Relaxed structures from a DFT study of Ir on Al's site in Al (Fm-3m)

They can include metastable forms and reference structures, such as a clean host or a free molecule. Learned potentials proposed many of the starting structures, and made any amorphous part.

A periodic cell (Al215Ir), relaxed in r2SCAN:
216
Lattice="0 11.9864 11.9864 11.9864 0 11.9864 11.9864 11.9864 0" pbc="T T T"
Ir 0 0 0
Al 1.955 1.955 0
Al 3.994 3.994 0
Al 5.993 5.993 0
Al 7.993 7.993 0
Al 10.032 10.032 0
Al 1.955 0 1.955
Al 0 1.955 1.955
Al 5.991 3.995 2.001
Al 3.995 5.991 2.001
Al 7.991 5.996 2.001
Al 5.996 7.991 2.001
Al 11.986 10.032 1.955
Al 10.032 11.986 1.955
Al 3.994 0 3.994
Al 5.991 2.001 3.995
Al 0 3.994 3.994
Al 3.987 3.987 3.987
Al 7.99 3.996 3.996
Al 2.001 5.991 3.995
Al 5.993 5.993 4
Al 9.986 5.996 3.995
Al 3.996 7.99 3.996
Al 7.999 7.999 3.987
Al 11.986 7.993 3.994
Al 5.996 9.986 3.995
Al 10.005 10.005 3.973
Al 13.968 10.005 3.973
Al 7.993 11.986 3.994
Al 11.986 11.986 4.022
Al 10.005 13.968 3.973
Al 13.968 13.968 3.973
Al 5.993 0 5.993
Al 3.995 2.001 5.991
Al 7.991 2.001 5.996
Al 2.001 3.995 5.991
Al 5.993 4 5.993
Al 9.986 3.995 5.996
Al 0 5.993 5.993
Al 4 5.993 5.993
Al 7.987 5.993 5.993
Al 11.986 5.993 5.993
Al 2.001 7.991 5.996
Al 5.993 7.987 5.993
Al 9.986 7.991 5.991
Al 3.995 9.986 5.996
Al 7.991 9.986 5.991
Al 11.986 9.986 5.995
Al 5.993 11.986 5.993
Al 9.986 11.986 5.995
Al 13.987 11.986 5.995
Al 11.986 13.987 5.995
Al 7.993 0 7.993
Al 5.996 2.001 7.991
Al 3.996 3.996 7.99
Al 7.999 3.987 7.999
Al 11.986 3.994 7.993
Al 2.001 5.996 7.991
Al 5.993 5.993 7.987
Al 9.986 5.991 7.991
Al 0 7.993 7.993
Al 3.987 7.999 7.999
Al 7.99 7.99 7.99
Al 11.986 7.988 7.988
Al 5.991 9.986 7.991
Al 9.987 9.987 7.988
Al 13.985 9.987 7.988
Al 3.994 11.986 7.993
Al 7.988 11.986 7.988
Al 11.986 11.986 7.99
Al 15.985 11.986 7.988
Al 9.987 13.985 7.988
Al 13.985 13.985 7.988
Al 11.986 15.985 7.988
Al 10.032 0 10.032
Al 11.986 1.955 10.032
Al 5.996 3.995 9.986
Al 10.005 3.973 10.005
Al 13.968 3.973 10.005
Al 3.995 5.996 9.986
Al 7.991 5.991 9.986
Al 11.986 5.995 9.986
Al 5.991 7.991 9.986
Al 9.987 7.988 9.987
Al 13.985 7.988 9.987
Al 0 10.032 10.032
Al 3.973 10.005 10.005
Al 7.988 9.987 9.987
Al 11.986 9.987 9.987
Al 15.985 9.987 9.987
Al 20 10.005 10.005
Al 1.955 11.986 10.032
Al 5.995 11.986 9.986
Al 9.987 11.986 9.987
Al 13.986 11.986 9.987
Al 17.977 11.986 9.986
Al 3.973 13.968 10.005
Al 7.988 13.985 9.987
Al 11.986 13.986 9.987
Al 15.985 13.985 9.987
Al 20 13.968 10.005
Al 9.987 15.985 9.987
Al 13.985 15.985 9.987
Al 11.986 17.977 9.986
Al 10.005 20 10.005
Al 13.968 20 10.005
Al 10.032 1.955 11.986
Al 7.993 3.994 11.986
Al 11.986 4.022 11.986
Al 5.993 5.993 11.986
Al 9.986 5.995 11.986
Al 13.987 5.995 11.986
Al 3.994 7.993 11.986
Al 7.988 7.988 11.986
Al 11.986 7.99 11.986
Al 15.985 7.988 11.986
Al 1.955 10.032 11.986
Al 5.995 9.986 11.986
Al 9.987 9.987 11.986
Al 13.986 9.987 11.986
Al 17.977 9.986 11.986
Al 4.022 11.986 11.986
Al 7.99 11.986 11.986
Al 11.986 11.986 11.986
Al 15.982 11.986 11.986
Al 19.951 11.986 11.986
Al 5.995 13.987 11.986
Al 9.987 13.986 11.986
Al 13.986 13.986 11.986
Al 17.977 13.987 11.986
Al 7.988 15.985 11.986
Al 11.986 15.982 11.986
Al 15.985 15.985 11.986
Al 9.986 17.977 11.986
Al 13.987 17.977 11.986
Al 11.986 19.951 11.986
Al 10.005 3.973 13.968
Al 13.968 3.973 13.968
Al 11.986 5.995 13.987
Al 9.987 7.988 13.985
Al 13.985 7.988 13.985
Al 3.973 10.005 13.968
Al 7.988 9.987 13.985
Al 11.986 9.987 13.986
Al 15.985 9.987 13.985
Al 20 10.005 13.968
Al 5.995 11.986 13.987
Al 9.987 11.986 13.986
Al 13.986 11.986 13.986
Al 17.977 11.986 13.987
Al 3.973 13.968 13.968
Al 7.988 13.985 13.985
Al 11.986 13.986 13.986
Al 15.985 13.985 13.985
Al 20 13.968 13.968
Al 9.987 15.985 13.985
Al 13.985 15.985 13.985
Al 17.982 15.982 13.987
Al 11.986 17.977 13.987
Al 15.982 17.982 13.987
Al 19.977 17.977 13.987
Al 10.005 20 13.968
Al 13.968 20 13.968
Al 17.977 19.977 13.987
Al 11.986 7.988 15.985
Al 9.987 9.987 15.985
Al 13.985 9.987 15.985
Al 7.988 11.986 15.985
Al 11.986 11.986 15.982
Al 15.985 11.986 15.985
Al 9.987 13.985 15.985
Al 13.985 13.985 15.985
Al 17.982 13.987 15.982
Al 11.986 15.985 15.985
Al 15.983 15.983 15.983
Al 19.986 15.974 15.974
Al 13.987 17.982 15.982
Al 17.98 17.98 15.986
Al 21.972 17.977 15.982
Al 15.974 19.986 15.974
Al 19.977 19.977 15.983
Al 17.977 21.972 15.982
Al 11.986 9.986 17.977
Al 9.986 11.986 17.977
Al 13.987 11.986 17.977
Al 11.986 13.987 17.977
Al 15.982 13.987 17.982
Al 19.977 13.987 17.977
Al 13.987 15.982 17.982
Al 17.98 15.986 17.98
Al 21.972 15.982 17.977
Al 15.986 17.98 17.98
Al 19.973 17.98 17.98
Al 13.987 19.977 17.977
Al 17.98 19.973 17.98
Al 21.972 19.977 17.982
Al 15.982 21.972 17.977
Al 19.977 21.972 17.982
Al 10.005 10.005 20
Al 13.968 10.005 20
Al 11.986 11.986 19.951
Al 10.005 13.968 20
Al 13.968 13.968 20
Al 17.977 13.987 19.977
Al 15.974 15.974 19.986
Al 19.977 15.983 19.977
Al 13.987 17.977 19.977
Al 17.98 17.98 19.973
Al 21.972 17.982 19.977
Al 15.983 19.977 19.977
Al 19.986 19.986 19.986
Al 17.982 21.972 19.977
Al 17.977 15.982 21.972
Al 15.982 17.977 21.972
Al 19.977 17.982 21.972
Al 17.982 19.977 21.972
